Relaxed crystal structures

Hf2Co3Si (P63/mmc), relaxed in r2SCAN:
{"group": "P6_3/mmc", "cell": {"a": 4.963, "c": 7.511}, "sites": [["Hf", "4f", "1/3", "2/3", 0.06], ["Si", "2a", 0, 0, 0], ["Co", "6h", 0.8315, 0.663, 0.25]]}

Hf2PtAl3 (P63/mmc), relaxed in r2SCAN:
{"group": "P6_3/mmc", "cell": {"a": 5.273, "c": 8.354}, "sites": [["Hf", "4f", "1/3", "2/3", 0.068], ["Pt", "2a", 0, 0, 0], ["Al", "6h", 0.8303, 0.6606, 0.25]]}

Hf2Ru3Si (P63/mmc), relaxed in r2SCAN:
{"group": "P6_3/mmc", "cell": {"a": 5.357, "c": 7.577}, "sites": [["Hf", "4f", "1/3", "2/3", 0.0581], ["Si", "2a", 0, 0, 0], ["Ru", "6h", 0.8309, 0.6618, 0.25]]}

HfMn2 (P63/mmc), no spin, relaxed in r2SCAN:
{"group": "P6_3/mmc", "cell": {"a": 4.854, "c": 8.063}, "sites": [["Hf", "4f", "1/3", "2/3", 0.0627], ["Mn", "2a", 0, 0, 0], ["Mn", "6h", 0.8289, 0.6578, 0.25]]}
